Relaxed point defects in W4Se11In3 (P321)

Each is one defect in a periodic cell, named by the atoms that it adds and removes. Nearby atoms may have rearranged, and its site needn't be the most stable one. Unless it was free, the lattice is the bulk crystal's, which may come from another functional.

One interstitial W atom (In18Se66W25, charge +2, atomic moments summing to 3.3 μB), relaxed in r2SCAN+rVV10:
109
Lattice="10.0106 5.7796 0 0 11.5593 0 0 0 22.3302" pbc="T T T"
Se 1.648 6.709 1.637
Se 4.986 6.722 1.631
Se 8.332 6.73 1.628
Se 0.005 9.624 1.636
Se 3.316 9.609 1.633
Se 6.654 9.625 1.628
Se 9.989 9.631 1.627
Se 8.311 12.525 1.635
Se 6.67 15.401 1.632
Se 1.664 0.968 1.684
Se 3.33 3.817 1.685
Se 4.968 12.512 1.68
W 1.623 4.788 3.305
W 5.032 4.805 3.299
W 3.312 7.683 3.292
W 6.657 7.693 3.276
W 9.965 7.734 3.295
W 4.974 10.549 3.296
W 1.675 10.568 3.306
W 8.321 10.595 3.291
W 6.657 13.498 3.302
W 9.994 13.472 3.283
W 8.34 16.362 3.29
W 3.323 13.468 3.352
Se 1.635 6.723 4.939
Se 4.997 6.748 4.933
Se 8.305 6.727 4.934
Se 6.671 9.604 4.933
Se 8.328 12.527 4.936
Se 10.009 15.386 4.937
Se 1.561 0.943 4.975
Se 3.353 3.909 4.975
Se 3.324 9.588 4.964
Se 9.965 9.637 4.967
Se 5.044 12.439 4.983
Se 6.689 15.413 4.963
W 3.298 13.461 6.648
Se 2.243 3.721 8.28
Se 2.266 7.737 8.32
Se 8.932 11.549 8.308
Se 2.351 11.62 8.29
Se 5.434 13.596 8.265
Se 8.882 15.438 8.324
Se 5.544 5.812 8.367
Se 8.922 7.697 8.355
Se 5.607 9.687 8.358
In 7.769 5.79 9.74
In 1.107 5.858 9.723
In 4.479 7.77 9.738
In 1.052 9.543 9.735
In 7.837 9.633 9.734
In 7.862 13.472 9.708
In 1.088 1.88 9.782
In 4.427 3.945 9.806
In 4.541 11.592 9.776
In 1.13 5.821 12.514
In 7.792 5.797 12.519
In 4.481 7.737 12.516
In 7.825 9.644 12.514
In 1.143 9.666 12.521
In 7.839 13.495 12.504
In 1.131 1.934 12.561
In 4.468 3.89 12.58
In 4.503 11.588 12.554
Se 2.225 3.886 13.883
Se 5.586 5.831 13.902
Se 2.253 7.74 13.868
Se 8.905 7.715 13.887
Se 5.608 9.646 13.881
Se 2.272 11.576 13.889
Se 8.927 11.575 13.881
Se 5.617 13.523 13.882
Se 8.928 15.433 13.862
Se 0.007 1.921 17.425
Se 1.664 4.817 17.425
Se 5.001 4.803 17.424
Se 8.338 4.816 17.424
Se 0 7.7 17.417
Se 3.343 7.7 17.424
Se 6.673 7.7 17.417
Se 1.664 10.584 17.424
Se 5.001 10.596 17.424
Se 8.338 10.584 17.424
Se 3.337 13.48 17.416
Se 6.681 13.479 17.426
W 0.001 3.847 19.074
W 3.334 3.845 19.072
W 1.67 6.74 19.073
W 5.009 6.733 19.072
W 8.344 6.74 19.072
W 3.337 9.626 19.073
W 6.67 9.625 19.072
W 1.673 12.513 19.071
W 5.006 12.52 19.072
W 8.346 12.513 19.072
W 6.674 15.406 19.074
W 10.007 15.405 19.072
Se 0.004 1.919 20.722
Se 1.668 4.812 20.723
Se 5.003 4.807 20.723
Se 0 7.7 20.723
Se 3.34 7.699 20.722
Se 6.674 7.7 20.722
Se 1.666 10.588 20.722
Se 5.003 10.593 20.722
Se 8.34 10.587 20.722
Se 3.337 13.479 20.722
Se 6.676 13.478 20.722
Se 8.341 16.372 20.722

One interstitial W atom (In18Se66W25, charge +4), relaxed in r2SCAN+rVV10:
109
Lattice="10.0106 5.7796 0 0 11.5593 0 0 0 22.3302" pbc="T T T"
W 0.008 11.558 0.002
Se 1.612 1.015 1.7
Se 3.338 3.876 1.689
Se 6.654 3.867 1.695
Se 1.656 6.73 1.68
Se 8.356 6.731 1.72
Se 4.977 6.759 1.686
Se 3.323 9.642 1.678
Se 9.99 9.646 1.696
Se 6.657 9.65 1.685
Se 5.007 12.533 1.678
Se 8.319 12.521 1.688
Se 9.95 15.437 1.699
W 3.343 1.941 3.331
W 1.653 4.814 3.346
W 4.996 4.838 3.347
W 3.302 7.72 3.336
W 6.639 7.727 3.336
W 1.671 10.603 3.337
W 4.984 10.611 3.335
W 8.325 10.605 3.347
W 6.657 13.502 3.344
W 10.001 13.474 3.332
W 8.29 4.807 3.391
W 9.98 7.759 3.392
Se 1.666 0.983 4.987
Se 3.338 3.853 4.992
Se 6.638 3.851 5.031
Se 1.646 6.739 4.991
Se 4.978 6.775 4.992
Se 8.301 6.756 5.012
Se 0.002 9.628 4.987
Se 3.316 9.647 5
Se 6.653 9.643 4.99
Se 9.995 9.667 5.032
Se 4.989 12.528 4.99
Se 8.333 12.541 4.992
Se 2.218 3.856 8.414
Se 5.567 5.779 8.408
Se 2.226 7.715 8.411
Se 8.904 7.712 8.413
Se 5.556 9.634 8.41
Se 2.228 11.554 8.41
Se 8.905 11.559 8.413
Se 5.565 13.49 8.41
Se 8.895 15.413 8.406
In 1.115 1.922 9.773
In 4.45 3.854 9.767
In 1.115 5.783 9.776
In 7.788 5.778 9.769
In 4.449 7.704 9.769
In 1.107 9.634 9.772
In 7.785 9.634 9.769
In 4.45 11.559 9.772
In 7.787 13.485 9.77
In 1.11 1.929 12.558
In 4.45 3.855 12.55
In 1.112 5.777 12.559
In 7.786 5.779 12.554
In 4.448 7.706 12.553
In 1.113 9.633 12.557
In 7.79 9.632 12.551
In 4.45 11.559 12.555
In 7.783 13.487 12.553
Se 2.232 3.851 13.916
Se 5.563 5.786 13.914
Se 2.222 7.706 13.916
Se 8.893 7.707 13.917
Se 5.568 9.631 13.911
Se 2.226 11.569 13.915
Se 8.898 11.566 13.914
Se 5.555 13.489 13.913
Se 8.9 15.412 13.917
Se 0.021 1.929 17.343
Se 1.671 4.813 17.338
Se 5.016 4.79 17.339
Se 0.018 7.669 17.298
Se 3.381 7.694 17.338
Se 6.697 7.691 17.327
Se 1.703 10.562 17.318
Se 5.027 10.578 17.339
Se 8.358 10.581 17.338
Se 3.375 13.484 17.299
Se 6.696 13.483 17.338
Se 8.34 16.37 17.341
W 0.02 9.578 18.937
W 1.73 12.517 18.939
W 3.344 3.835 18.984
W 0.013 3.862 18.997
W 1.694 6.742 18.983
W 5.037 6.716 18.992
W 8.347 6.745 18.99
W 3.375 9.609 18.993
W 6.7 9.617 18.994
W 5.024 12.508 18.983
W 8.366 12.512 18.985
W 6.672 15.395 18.997
Se 0.069 1.897 20.629
Se 1.69 4.824 20.641
Se 5.003 4.795 20.649
Se 0.024 7.691 20.633
Se 3.368 7.685 20.643
Se 1.653 10.594 20.609
Se 5.032 10.585 20.644
Se 3.36 13.469 20.634
Se 6.686 13.461 20.641
Se 8.399 16.335 20.63
Se 6.691 7.694 20.65
Se 8.353 10.598 20.651

One interstitial W atom (In18Se66W25, charge -2), loosely relaxed in r2SCAN+rVV10:
109
Lattice="10.0106 5.7796 0 0 11.5593 0 0 0 22.3302" pbc="T T T"
Se 0.055 3.723 1.528
Se 3.399 3.727 1.526
Se 1.724 6.612 1.539
Se 5.063 6.612 1.543
Se 8.401 6.61 1.534
Se 0.063 9.499 1.54
Se 3.384 9.483 1.525
Se 6.744 9.484 1.525
Se 1.723 12.388 1.527
Se 5.072 12.38 1.512
Se 8.407 12.394 1.535
Se 6.738 15.285 1.534
W 0.053 1.801 3.179
W 1.72 4.683 3.178
W 5.069 4.684 3.186
W 0.06 7.575 3.194
W 3.39 7.569 3.193
W 6.737 7.569 3.191
W 5.062 10.437 3.151
W 1.735 10.46 3.185
W 8.398 10.465 3.181
W 3.406 13.35 3.16
W 6.732 13.352 3.176
W 8.411 16.249 3.185
Se 0.051 3.723 4.835
Se 3.397 3.709 4.817
Se 1.725 6.599 4.848
Se 5.064 6.61 4.846
Se 8.408 6.61 4.85
Se 0.069 9.504 4.849
Se 3.403 9.499 4.842
Se 6.73 9.5 4.835
Se 5.065 12.35 4.791
Se 1.735 12.404 4.812
Se 8.394 12.392 4.837
Se 6.747 15.283 4.83
Se 5.299 13.877 7.394
Se 1.852 4.375 7.79
Se 1.979 11.7 8.046
W 3.09 2.353 8.161
Se 8.608 11.899 8.544
Se 2.062 8.003 8.59
Se 5.358 10.034 8.643
Se 5.449 5.959 8.668
Se 8.721 15.632 8.666
Se 8.938 7.973 8.761
In 0.907 5.949 9.748
In 4.323 7.97 9.886
In 7.64 9.912 9.916
In 1.015 10.02 9.92
In 4.416 12.216 9.949
In 7.201 13.769 9.863
In 4.423 3.845 10.016
In 7.691 6.05 10.008
In 1.259 2.181 10.172
In 1.052 5.791 12.581
In 4.409 7.847 12.649
In 7.977 13.618 12.591
In 1.092 9.836 12.707
In 7.723 9.828 12.7
In 4.399 11.756 12.71
In 4.469 3.95 12.773
In 7.711 5.93 12.786
In 0.98 1.948 12.915
Se 2.134 7.776 13.93
Se 5.484 9.769 14.048
Se 2.197 3.961 14.076
Se 5.465 5.965 14.123
Se 8.929 11.66 14.115
Se 5.68 13.607 14.06
Se 8.917 15.601 14.121
Se 8.725 7.905 14.183
Se 2.244 11.65 14.228
Se 0.058 1.83 17.412
Se 1.703 4.737 17.415
Se 5.043 4.711 17.407
Se 0.04 7.618 17.4
Se 3.388 7.614 17.403
Se 6.714 7.616 17.402
Se 1.701 10.488 17.416
Se 5.041 10.516 17.416
Se 8.377 10.493 17.408
Se 3.381 13.395 17.399
Se 6.731 13.392 17.413
Se 8.375 16.296 17.422
W 0.042 3.76 19.06
W 3.374 3.759 19.058
W 5.051 6.644 19.054
W 1.712 6.659 19.058
W 8.386 6.659 19.062
W 0.034 9.538 19.065
W 3.38 9.537 19.061
W 6.711 9.539 19.06
W 1.72 12.423 19.059
W 5.05 12.438 19.06
W 8.392 12.423 19.059
W 6.715 15.319 19.064
Se 0.051 1.833 20.708
Se 1.709 4.729 20.708
Se 5.043 4.72 20.709
Se 0.043 7.612 20.711
Se 3.386 7.61 20.707
Se 6.713 7.613 20.708
Se 1.709 10.498 20.711
Se 5.045 10.508 20.71
Se 8.383 10.498 20.71
Se 3.381 13.394 20.709
Se 6.724 13.391 20.711
Se 8.38 16.289 20.714

One interstitial W atom (In18Se66W25, charge -4), loosely relaxed in r2SCAN+rVV10:
109
Lattice="10.0106 5.7796 0 0 11.5593 0 0 0 22.3302" pbc="T T T"
Se 1.678 1.005 1.527
Se 0.019 3.877 1.547
Se 3.36 3.883 1.547
Se 6.689 3.876 1.536
Se 1.658 6.748 1.513
Se 5.022 6.752 1.515
Se 8.368 6.754 1.539
Se 6.709 9.65 1.513
Se 0.009 9.659 1.524
Se 3.342 9.657 1.476
Se 8.344 12.544 1.544
Se 5.025 12.553 1.515
W 3.322 7.743 3.128
W 5.011 10.593 3.131
W 3.356 1.946 3.178
W 0.015 1.957 3.195
W 1.683 4.843 3.195
W 5.036 4.836 3.201
W 8.353 4.83 3.191
W 0.014 7.731 3.175
W 6.69 7.729 3.165
W 1.702 10.626 3.154
W 8.357 10.612 3.193
W 6.679 13.521 3.191
Se 1.689 0.98 4.839
Se 1.688 6.778 4.834
Se 4.995 6.804 4.777
Se 3.354 9.649 4.816
Se 0.05 9.659 4.805
Se 6.673 9.651 4.828
Se 5.01 12.505 4.795
Se 8.353 12.55 4.848
Se 0.017 3.88 4.859
Se 3.365 3.872 4.86
Se 6.696 3.87 4.892
Se 8.347 6.763 4.85
Se 5.549 5.876 7.484
Se 5.421 13.497 7.515
Se 9.175 15.365 7.89
W 6.738 15.433 7.964
Se 2.324 7.651 8.648
Se 2.284 3.851 8.691
Se 8.822 7.58 8.755
Se 5.516 9.602 8.753
Se 2.395 11.544 8.772
Se 8.782 11.673 8.75
In 4.71 3.948 9.894
In 4.714 7.291 9.88
In 1.017 9.578 9.875
In 1.113 1.884 9.968
In 7.459 5.578 10.024
In 1.079 5.795 9.96
In 7.767 9.617 10.005
In 4.793 11.883 9.99
In 7.289 13.596 10.012
In 1.062 1.864 12.732
In 4.465 3.779 12.691
In 1.081 5.753 12.738
In 4.301 7.844 12.656
In 0.974 9.561 12.707
In 7.72 5.74 12.785
In 7.694 9.585 12.788
In 4.363 11.373 12.75
In 7.689 13.418 12.772
Se 2.21 3.794 14.061
Se 5.43 5.818 14.054
Se 8.864 7.673 14.145
Se 2.086 11.484 14.13
Se 8.883 11.506 14.131
Se 2.095 7.68 14.173
Se 5.447 13.404 14.167
Se 8.809 15.352 14.178
Se 5.566 9.551 14.291
Se 0.039 1.93 17.398
Se 1.683 4.837 17.391
Se 5.021 4.809 17.39
Se 8.359 4.84 17.402
Se 0.021 7.711 17.379
Se 3.373 7.714 17.396
Se 6.694 7.712 17.382
Se 1.683 10.586 17.406
Se 5.016 10.621 17.409
Se 8.351 10.589 17.4
Se 3.358 13.488 17.38
Se 6.708 13.492 17.392
W 0.024 3.859 19.045
W 3.351 3.853 19.041
W 5.036 6.743 19.043
W 1.692 6.757 19.043
W 8.363 6.761 19.049
W 0.012 9.629 19.049
W 6.685 9.631 19.048
W 1.702 12.524 19.049
W 8.37 12.529 19.046
W 6.697 15.415 19.045
W 3.358 9.636 19.056
W 5.029 12.545 19.05
Se 0.029 1.933 20.696
Se 1.689 4.827 20.693
Se 5.023 4.814 20.692
Se 8.358 4.828 20.698
Se 0.022 7.709 20.701
Se 3.366 7.705 20.698
Se 6.692 7.711 20.701
Se 1.683 10.596 20.7
Se 5.026 10.611 20.701
Se 8.361 10.598 20.694
Se 3.359 13.497 20.702
Se 6.703 13.495 20.699

One interstitial W atom (In18Se66W25, charge +3, atomic moments summing to 2.6 μB), loosely relaxed in r2SCAN+rVV10:
109
Lattice="10.0106 5.7796 0 0 11.5593 0 0 0 22.3302" pbc="T T T"
Se 1.649 6.712 1.641
Se 4.988 6.726 1.639
Se 8.336 6.74 1.637
Se 0.01 9.636 1.643
Se 3.318 9.615 1.637
Se 6.65 9.633 1.638
Se 9.988 9.638 1.635
Se 8.305 12.534 1.643
Se 6.672 15.408 1.638
Se 1.664 0.977 1.691
Se 3.332 3.826 1.691
Se 4.967 12.518 1.689
W 1.624 4.791 3.315
W 5.036 4.808 3.309
W 3.313 7.688 3.299
W 6.659 7.7 3.285
W 9.97 7.743 3.309
W 1.686 10.577 3.316
W 4.966 10.552 3.309
W 8.319 10.602 3.301
W 6.65 13.514 3.316
W 9.995 13.479 3.287
W 8.343 16.371 3.299
W 3.322 1.919 3.355
Se 1.633 6.728 4.942
Se 8.306 6.734 4.943
Se 4.997 6.754 4.941
Se 0.004 9.614 4.939
Se 6.671 9.609 4.942
Se 8.328 12.539 4.938
Se 1.574 0.957 4.992
Se 3.358 3.914 4.99
Se 6.694 3.866 4.976
Se 3.322 9.587 4.977
Se 9.963 9.648 4.977
Se 5.032 12.447 4.994
W 3.326 13.476 6.655
Se 2.281 3.71 8.342
Se 5.553 5.781 8.347
Se 2.292 7.715 8.268
Se 8.956 7.697 8.342
Se 5.578 9.689 8.349
Se 8.906 11.531 8.255
Se 2.361 11.651 8.33
Se 5.427 13.575 8.316
Se 8.876 15.46 8.268
In 1.104 5.824 9.62
In 1.091 9.582 9.618
In 7.845 13.482 9.611
In 7.778 5.804 9.726
In 4.491 7.741 9.727
In 7.816 9.612 9.713
In 4.54 11.553 9.843
In 1.07 1.888 9.85
In 4.477 3.95 9.859
In 1.152 5.756 12.431
In 1.158 9.681 12.428
In 7.761 13.498 12.424
In 7.786 5.812 12.509
In 4.494 7.724 12.509
In 7.803 9.62 12.499
In 1.116 1.918 12.631
In 4.465 3.882 12.639
In 4.492 11.56 12.624
Se 2.216 7.72 13.763
Se 8.93 11.598 13.76
Se 8.936 15.399 13.754
Se 2.208 3.894 13.913
Se 5.595 5.833 13.918
Se 8.877 7.718 13.917
Se 5.614 9.613 13.913
Se 2.243 11.529 13.915
Se 5.624 13.505 13.914
Se 0.008 1.921 17.431
Se 1.665 4.818 17.434
Se 5.001 4.804 17.43
Se 8.34 4.814 17.425
Se 0 7.701 17.423
Se 3.34 7.701 17.425
Se 6.673 7.701 17.421
Se 1.664 10.585 17.432
Se 5.001 10.598 17.43
Se 8.341 10.588 17.424
Se 3.336 13.481 17.422
Se 6.681 13.481 17.434
W -0.001 3.848 19.078
W 3.334 3.845 19.078
W 1.67 6.742 19.077
W 5.007 6.735 19.074
W 8.344 6.739 19.074
W 3.338 9.626 19.077
W 6.673 9.627 19.073
W 1.673 12.515 19.078
W 5.006 12.521 19.078
W 8.347 12.514 19.077
W 6.675 15.408 19.078
W 10.007 15.405 19.077
Se 0.002 1.92 20.726
Se 1.667 4.813 20.727
Se 5.003 4.81 20.726
Se 0 7.701 20.728
Se 3.341 7.7 20.726
Se 6.674 7.701 20.723
Se 1.667 10.588 20.727
Se 5.005 10.593 20.725
Se 8.34 10.588 20.726
Se 3.337 13.48 20.729
Se 6.677 13.48 20.727
Se 8.341 16.374 20.726

One interstitial W atom (In18Se66W25, charge +1, atomic moments summing to 2.4 μB), loosely relaxed in r2SCAN+rVV10:
109
Lattice="10.0106 5.7796 0 0 11.5593 0 0 0 22.3302" pbc="T T T"
Se 8.316 6.723 1.642
Se 6.647 9.627 1.646
Se 9.979 9.639 1.634
Se 1.663 0.977 1.711
Se 3.325 3.808 1.714
Se 1.644 6.716 1.655
Se 4.972 6.724 1.651
Se 3.304 9.614 1.651
Se 4.955 12.517 1.705
Se 8.301 12.529 1.655
Se 6.659 15.402 1.657
Se 10.006 15.411 1.657
W 1.61 4.781 3.315
W 5.017 4.81 3.321
W 3.306 7.69 3.311
W 6.647 7.692 3.29
W 9.949 7.746 3.299
W 1.67 10.577 3.327
W 4.963 10.551 3.311
W 8.319 10.595 3.307
W 6.645 13.499 3.324
W 9.986 13.477 3.298
W 8.329 16.362 3.312
W 3.321 13.464 3.398
Se 1.626 6.721 4.95
Se 8.298 6.732 4.948
Se 6.666 9.604 4.945
Se 1.547 0.971 5.008
Se 3.329 3.905 5.015
Se 6.673 3.856 4.986
Se 4.985 6.753 4.955
Se 3.315 9.598 4.985
Se 9.962 9.634 4.984
Se 5.053 12.423 5.022
Se 8.324 12.527 4.951
Se 10.004 15.392 4.956
W 3.271 1.89 6.566
Se 2.323 3.7 8.247
Se 2.369 11.597 8.228
Se 5.396 13.559 8.202
Se 2.28 7.718 8.311
Se 8.947 7.705 8.35
Se 8.906 11.555 8.296
Se 8.878 15.457 8.314
Se 5.576 5.82 8.362
Se 5.612 9.653 8.367
In 1.143 1.87 9.737
In 1.109 5.806 9.664
In 7.789 5.81 9.74
In 4.478 7.745 9.743
In 1.057 9.537 9.693
In 7.845 9.63 9.727
In 4.535 11.589 9.748
In 7.812 13.494 9.67
In 4.483 3.922 9.788
In 1.163 1.941 12.52
In 1.108 5.827 12.461
In 7.803 5.807 12.516
In 4.489 7.728 12.52
In 7.835 9.644 12.507
In 1.15 9.667 12.482
In 4.51 11.593 12.531
In 7.864 13.5 12.47
In 4.493 3.883 12.562
Se 2.235 3.904 13.849
Se 2.243 7.734 13.841
Se 8.946 15.441 13.849
Se 5.597 5.823 13.911
Se 8.945 7.719 13.871
Se 5.614 9.655 13.874
Se 2.277 11.576 13.869
Se 8.926 11.577 13.878
Se 5.639 13.511 13.872
Se 0.006 1.922 17.427
Se 1.663 4.818 17.426
Se 5 4.804 17.426
Se 8.337 4.818 17.425
Se 3.342 7.701 17.425
Se 6.672 7.701 17.419
Se 1.663 10.585 17.424
Se 4.999 10.598 17.426
Se 8.337 10.585 17.425
Se 3.335 13.481 17.417
Se 6.68 13.481 17.427
Se 10.009 13.481 17.419
W -0.001 3.848 19.077
W 3.332 3.846 19.074
W 1.668 6.741 19.075
W 5.008 6.734 19.074
W 8.342 6.741 19.075
W 3.336 9.628 19.076
W 6.669 9.627 19.075
W 1.672 12.515 19.074
W 5.005 12.522 19.074
W 8.345 12.515 19.075
W 6.673 15.407 19.077
W 10.006 15.406 19.074
Se 0.003 1.921 20.727
Se 1.667 4.814 20.727
Se 5.001 4.808 20.727
Se 8.34 4.814 20.726
Se 3.339 7.701 20.726
Se 6.672 7.701 20.726
Se 1.665 10.59 20.727
Se 5.002 10.595 20.727
Se 8.338 10.589 20.726
Se 3.336 13.481 20.726
Se 6.674 13.48 20.727
Se 10.009 13.481 20.727

One interstitial W atom (In18Se66W25, charge -1, atomic moments summing to 0.6 μB), relaxed in r2SCAN+rVV10:
109
Lattice="10.0106 5.7796 0 0 11.5593 0 0 0 22.3302" pbc="T T T"
Se 0.057 3.726 1.545
Se 3.4 3.726 1.542
Se 8.399 6.608 1.547
Se 3.389 9.485 1.543
Se 6.742 9.488 1.543
Se 1.721 12.386 1.538
Se 5.074 12.377 1.529
Se 6.74 15.283 1.546
Se 1.726 6.607 1.557
Se 5.063 6.613 1.555
Se 0.064 9.495 1.552
Se 8.405 12.392 1.55
W 0.051 1.8 3.19
W 1.723 4.678 3.201
W 5.074 4.685 3.197
W 0.059 7.573 3.207
W 3.393 7.569 3.208
W 6.735 7.569 3.205
W 5.064 10.442 3.178
W 1.733 10.459 3.197
W 8.398 10.464 3.199
W 3.404 13.345 3.17
W 6.732 13.353 3.193
W 8.411 16.245 3.198
Se 3.409 3.701 4.826
Se 1.731 12.402 4.818
Se 5.063 12.358 4.813
Se 6.748 15.283 4.844
Se 0.05 3.719 4.851
Se 1.725 6.601 4.86
Se 5.066 6.608 4.859
Se 8.407 6.608 4.859
Se 0.069 9.502 4.86
Se 3.401 9.499 4.856
Se 6.732 9.497 4.853
Se 8.394 12.393 4.852
Se 5.494 13.814 7.649
Se 1.936 4.347 7.773
Se 2.026 11.688 8.043
W 3.173 2.325 8.185
Se 2.092 8.007 8.535
Se 8.674 11.884 8.536
Se 5.363 10.049 8.644
Se 8.775 15.678 8.603
Se 5.422 5.964 8.663
Se 8.922 7.988 8.666
In 0.989 5.94 9.713
In 7.327 13.8 9.784
In 7.691 6.07 9.949
In 4.327 7.989 9.885
In 7.654 9.909 9.893
In 1.044 9.992 9.9
In 4.275 12.112 10.004
In 1.21 2.2 10.079
In 4.323 3.92 10.051
In 1.059 5.856 12.539
In 7.753 13.645 12.587
In 7.688 5.993 12.724
In 4.395 7.88 12.653
In 1.066 9.842 12.684
In 7.708 9.81 12.669
In 0.983 2.012 12.84
In 4.436 4.008 12.802
In 4.356 11.741 12.772
Se 2.122 7.815 13.935
Se 8.882 11.727 13.99
Se 8.834 15.589 14.004
Se 2.147 4.017 14.056
Se 5.476 6.003 14.116
Se 8.746 7.915 14.149
Se 5.5 9.782 14.064
Se 5.578 13.633 14.11
Se 2.157 11.687 14.202
Se 0.062 1.817 17.413
Se 1.709 4.723 17.421
Se 5.047 4.698 17.41
Se 0.046 7.603 17.403
Se 3.393 7.6 17.407
Se 6.719 7.603 17.403
Se 1.708 10.475 17.419
Se 5.045 10.504 17.421
Se 8.385 10.483 17.406
Se 3.384 13.382 17.405
Se 6.736 13.377 17.418
Se 8.384 16.279 17.418
W 0.047 3.746 19.061
W 3.38 3.746 19.062
W 1.717 6.645 19.062
W 5.057 6.631 19.055
W 8.391 6.643 19.06
W 0.041 9.524 19.065
W 3.385 9.523 19.064
W 6.718 9.527 19.059
W 1.724 12.41 19.062
W 5.055 12.425 19.064
W 8.398 12.41 19.061
W 6.722 15.306 19.063
Se 0.053 1.819 20.709
Se 1.713 4.715 20.711
Se 5.05 4.708 20.71
Se 0.048 7.599 20.714
Se 3.392 7.596 20.71
Se 6.72 7.601 20.707
Se 1.714 10.484 20.713
Se 5.052 10.494 20.712
Se 8.388 10.484 20.711
Se 3.385 13.381 20.713
Se 6.729 13.379 20.712
Se 8.386 16.276 20.713

One interstitial W atom (In18Se66W25, charge -3, atomic moments summing to 0.6 μB), loosely relaxed in r2SCAN+rVV10:
109
Lattice="10.0106 5.7796 0 0 11.5593 0 0 0 22.3302" pbc="T T T"
Se 1.672 1.005 1.54
Se 1.654 6.746 1.521
Se 5.018 6.753 1.527
Se 0.002 9.658 1.538
Se 3.341 9.665 1.495
Se 6.7 9.652 1.53
Se 5.017 12.551 1.535
Se 0.012 3.874 1.558
Se 3.355 3.882 1.555
Se 6.686 3.872 1.56
Se 8.36 6.752 1.554
Se 8.34 12.541 1.552
W 3.316 7.744 3.136
W 0.008 1.953 3.208
W 3.348 1.95 3.192
W 1.679 4.839 3.204
W 5.023 4.837 3.211
W 8.351 4.83 3.211
W 0.008 7.725 3.185
W 6.685 7.729 3.18
W 1.694 10.627 3.168
W 5.01 10.599 3.158
W 8.352 10.615 3.205
W 6.677 13.508 3.206
Se 1.683 6.774 4.84
Se 4.981 6.808 4.782
Se 3.346 9.647 4.827
Se 0.047 9.653 4.815
Se 6.674 9.651 4.844
Se 5.001 12.509 4.814
Se 1.682 0.981 4.851
Se 0.012 3.878 4.867
Se 3.356 3.874 4.868
Se 6.687 3.863 4.899
Se 8.342 6.764 4.864
Se 8.354 12.546 4.86
Se 5.605 5.87 7.448
Se 5.412 13.398 7.732
Se 9.156 15.376 7.885
W 6.727 15.417 7.988
Se 2.29 3.858 8.649
Se 2.29 7.654 8.591
Se 8.828 7.6 8.707
Se 5.519 9.559 8.69
Se 2.349 11.528 8.72
Se 8.758 11.687 8.735
In 4.645 7.298 9.847
In 1.117 1.899 9.933
In 4.688 4.106 9.899
In 1.066 5.788 9.918
In 1.008 9.565 9.863
In 4.723 11.775 9.948
In 7.491 5.603 9.982
In 7.76 9.617 9.975
In 7.381 13.664 10.044
In 4.306 7.827 12.624
In 1.066 1.869 12.695
In 4.444 3.754 12.677
In 1.102 5.74 12.699
In 1.002 9.526 12.688
In 4.414 11.438 12.744
In 7.718 5.7 12.752
In 7.723 9.558 12.754
In 7.693 13.377 12.802
Se 5.433 5.805 14.012
Se 2.198 3.784 14.056
Se 8.87 7.632 14.102
Se 2.125 11.475 14.057
Se 8.911 11.466 14.111
Se 8.83 15.334 14.148
Se 2.118 7.654 14.154
Se 5.566 9.571 14.215
Se 5.458 13.412 14.184
Se 0.04 1.939 17.406
Se 1.686 4.844 17.4
Se 5.024 4.818 17.4
Se 8.361 4.846 17.407
Se 0.023 7.718 17.391
Se 3.376 7.72 17.404
Se 6.697 7.72 17.392
Se 1.685 10.596 17.409
Se 5.021 10.625 17.413
Se 8.354 10.597 17.409
Se 3.36 13.497 17.392
Se 6.713 13.499 17.406
W 3.355 3.863 19.05
W 0.026 3.867 19.053
W 5.037 6.75 19.052
W 1.695 6.763 19.052
W 8.366 6.765 19.055
W 0.016 9.641 19.055
W 3.361 9.644 19.06
W 6.689 9.641 19.057
W 1.702 12.531 19.056
W 5.031 12.548 19.058
W 8.373 12.532 19.056
W 6.7 15.425 19.054
Se 0.03 1.941 20.703
Se 3.361 1.944 20.707
Se 1.691 4.835 20.701
Se 5.026 4.822 20.702
Se 8.363 4.835 20.705
Se 0.025 7.718 20.706
Se 3.368 7.715 20.705
Se 6.696 7.718 20.707
Se 1.687 10.604 20.706
Se 5.027 10.616 20.708
Se 8.364 10.604 20.705
Se 6.705 13.502 20.707
